Relaxed surfaces of C4Al4Si (P63mc)

Miller indices refer to the conventional cell with roughly a = 3.3 Å, c = 21.7 Å. A slab's termination, or an adsorbate's site, needn't be the most stable one. Unless it was free, the lattice is the bulk crystal's, which may come from another functional.

A (0001) slab (8 Al, 8 C and 2 Si atoms), relaxed in r2SCAN with the first 10 atoms held:
18
Lattice="3.28 0 0 -1.64 2.8406 0 0 0 33.37" pbc="T T F"
Al 1.64 0.947 11.283
C 0 0 12.171
Al 0 1.894 13.286
C 0 1.894 15.163
Al 0 0 15.58
C 0 0 17.79
Si 0 1.894 18.036
Al 0 0 19.934
C 0 1.894 20.149
Al 0 1.894 22.113
C 0 0 6.905
Si 1.64 0.947 7.065
Al 0 0 9.019
C 1.64 0.947 9.348
C 0 0 23.058
Al 1.64 0.947 24.089
C 1.64 0.947 26.022
Al 0 0 26.269

A (10-10) slab (32 Al, 32 C and 8 Si atoms), relaxed in r2SCAN with the first 26 atoms held:
72
Lattice="3.28 0 0 0 21.6595 0 0 0 24.3355" pbc="T T F"
Al 0 3.337 10.747
C 0 5.547 10.747
Al 0 7.691 10.747
C 0 10.757 10.747
Al 0 14.167 10.747
C 0 16.376 10.747
Al 0 18.521 10.747
C 0 21.587 10.747
Al 1.64 1.043 11.694
C 1.64 2.92 11.694
Si 1.64 5.793 11.694
C 1.64 7.906 11.694
Al 1.64 9.87 11.694
Al 0 11.873 12.641
C 0 13.75 12.641
Si 0 16.623 12.641
C 0 18.735 12.641
Al 0 20.699 12.641
Al 1.64 3.337 13.588
C 1.64 5.547 13.588
Al 1.64 7.691 13.588
C 1.64 10.757 13.588
Al 1.64 14.167 13.588
C 1.64 16.376 13.588
Al 1.64 18.521 13.588
C 1.64 21.587 13.588
C 0 18.843 6.842
C 0 14.062 7.021
Si 0 15.899 7.128
Al 0 20.689 7.114
Al 0 12.148 7.211
Al 1.64 18.361 7.627
Al 1.64 3.473 7.949
C 1.64 11.12 7.917
C 1.64 0.008 8.006
C 1.64 16.303 8.007
C 1.64 5.43 8.064
Al 1.64 14.216 8.108
Al 1.64 7.394 8.152
C 0 2.984 8.728
C 0 8.103 8.746
Al 0 10.004 8.657
Al 0 0.986 8.819
Si 0 5.214 8.917
Si 1.64 16.773 9.827
C 1.64 18.697 9.753
Al 1.64 20.652 9.774
Al 1.64 11.826 9.871
C 1.64 13.688 9.911
C 0 2.858 14.425
Al 0 0.996 14.464
Si 0 5.943 14.509
C 0 7.867 14.582
Al 0 9.822 14.561
Si 1.64 16.044 15.418
Al 1.64 11.815 15.516
C 1.64 13.813 15.607
C 1.64 18.932 15.589
Al 1.64 20.833 15.679
Al 0 3.386 16.227
Al 0 18.224 16.183
C 0 5.474 16.329
C 0 10.838 16.329
C 0 16.26 16.271
C 0 0.291 16.418
Al 0 14.303 16.386
Al 0 7.532 16.708
Al 1.64 1.318 17.125
Si 1.64 5.069 17.207
Al 1.64 9.859 17.221
C 1.64 3.232 17.314
C 1.64 8.013 17.494

A (0001) slab (8 Al, 8 C and 2 Si atoms), relaxed in r2SCAN with the first 9 atoms held:
18
Lattice="3.28 0 0 -1.64 2.8406 0 0 0 33.6816" pbc="T T F"
C 0 1.894 13.019
Al 0 0 13.436
C 0 0 15.646
Si 0 1.894 15.892
Al 0 0 17.79
C 0 1.894 18.005
Al 0 1.894 19.969
C 0 0 20.856
Al 1.64 0.947 21.972
Al 0 0 6.911
C 1.64 0.947 7.154
Al 1.64 0.947 9.098
C 0 0 10.087
Al 0 1.894 11.101
C 1.64 0.947 23.882
Al 0 0 24.219
Si 1.64 0.947 26.179
C 0 0 26.33

A (20-21) slab (64 Al, 64 C and 16 Si atoms), relaxed in r2SCAN with the first 55 atoms held:
144
Lattice="3.28 0 0 1.64 43.412 0 0 0 25.5993" pbc="T T F"
C 3.28 10.363 10.666
Al 3.28 13.765 10.889
Al 1.64 0.607 10.976
C 3.28 15.97 11.034
C 1.64 2.48 11.098
Al 3.28 18.109 11.174
Al 1.64 33.151 11.212
Si 1.64 5.347 11.286
C 1.64 35.024 11.335
C 1.64 7.455 11.425
C 3.28 21.169 11.375
Si 1.64 37.89 11.523
Al 1.64 9.415 11.553
Al 3.28 24.571 11.598
C 3.28 26.776 11.743
C 1.64 39.999 11.661
Al 1.64 41.958 11.789
Al 3.28 28.916 11.883
C 3.28 31.976 12.084
Al 3.28 35.378 12.307
Al 1.64 22.22 12.393
C 1.64 24.093 12.516
C 3.28 37.583 12.451
Al 3.28 11.352 12.629
Al 3.28 39.722 12.592
Si 1.64 26.96 12.704
C 3.28 13.225 12.752
C 1.64 29.068 12.842
C 3.28 42.782 12.792
Si 3.28 16.091 12.94
Al 1.64 2.772 13.015
Al 1.64 31.028 12.97
C 3.28 18.2 13.078
C 1.64 4.977 13.16
Al 3.28 20.159 13.207
Al 1.64 7.117 13.3
C 1.64 10.177 13.501
Al 1.64 13.579 13.724
Al 3.28 0.421 13.81
C 3.28 2.294 13.933
C 1.64 15.784 13.868
Al 1.64 17.923 14.009
Al 3.28 32.965 14.046
Si 3.28 5.161 14.121
C 1.64 20.983 14.209
C 3.28 34.838 14.169
C 3.28 7.269 14.259
Al 3.28 9.229 14.388
Al 1.64 24.386 14.433
Si 3.28 37.704 14.357
C 3.28 39.813 14.495
C 1.64 26.59 14.577
Al 3.28 41.773 14.624
Al 1.64 28.73 14.717
C 1.64 31.79 14.918
C 3.28 14.065 7.142
Al 3.28 12.139 7.192
C 3.28 18.371 7.265
Al 1.64 3.243 7.436
Si 3.28 15.968 7.424
Al 3.28 20.244 7.63
C 1.64 5.191 7.683
Al 1.64 7.152 7.802
C 1.64 10.989 7.821
C 3.28 2.756 8.224
Al 1.64 14.094 8.242
Al 1.64 18.099 8.18
Al 3.28 0.758 8.273
C 3.28 7.898 8.38
Al 3.28 9.821 8.396
C 1.64 16.094 8.381
Si 3.28 4.86 8.52
C 3.28 35.529 8.499
C 1.64 21.182 8.553
Al 3.28 33.599 8.614
Si 3.28 37.418 8.718
C 3.28 40.246 8.779
Al 3.28 42.134 8.924
Al 1.64 24.913 9.012
C 1.64 26.914 9.072
Al 1.64 28.87 9.095
C 1.64 32.47 9.264
Al 3.28 22.244 9.355
C 3.28 24.174 9.547
Al 1.64 35.646 9.568
Al 1.64 39.763 9.586
C 1.64 37.69 9.67
Al 1.64 11.502 9.839
Si 3.28 27.037 9.926
C 3.28 29.381 9.872
C 1.64 13.361 9.998
Al 3.28 31.352 9.992
C 1.64 43.082 10.018
Si 1.64 16.39 10.182
C 1.64 18.342 10.23
Al 3.28 2.977 10.331
Al 3.28 7.405 10.314
C 3.28 5.11 10.369
Al 1.64 20.289 10.375
Al 3.28 22.007 15.161
Al 1.64 35.166 15.165
C 1.64 37.364 15.237
C 3.28 23.859 15.268
Si 3.28 26.885 15.469
Al 1.64 39.624 15.47
C 1.64 42.597 15.526
Al 1.64 11.054 15.589
C 1.64 12.954 15.712
Si 1.64 15.909 15.714
C 3.28 28.826 15.681
Al 3.28 30.783 15.789
Al 3.28 2.759 15.872
C 3.28 4.836 15.961
C 1.64 18.129 16.063
Al 3.28 6.946 16.155
Al 1.64 20.129 16.245
C 3.28 9.873 16.32
Al 3.28 13.643 16.319
C 1.64 2.062 16.527
C 3.28 15.618 16.539
Al 1.64 0.127 16.655
Al 3.28 17.561 16.805
Si 1.64 5.141 16.922
Al 1.64 8.923 17.088
C 3.28 21.139 17.055
Al 3.28 24.36 17.109
Al 1.64 32.552 17.114
C 1.64 34.461 17.12
Si 1.64 37.543 17.106
C 1.64 7.018 17.169
C 3.28 26.344 17.21
C 1.64 39.553 17.447
Al 3.28 28.306 17.656
C 3.28 31.341 17.743
Al 3.28 35.191 17.715
Al 1.64 41.557 17.713
Al 1.64 22.248 17.855
C 3.28 37.151 17.923
C 1.64 24.161 18.176
Si 1.64 26.159 18.162
Al 3.28 39.096 18.248
C 3.28 42.321 18.154
Al 1.64 30.3 18.517
C 1.64 28.376 18.619
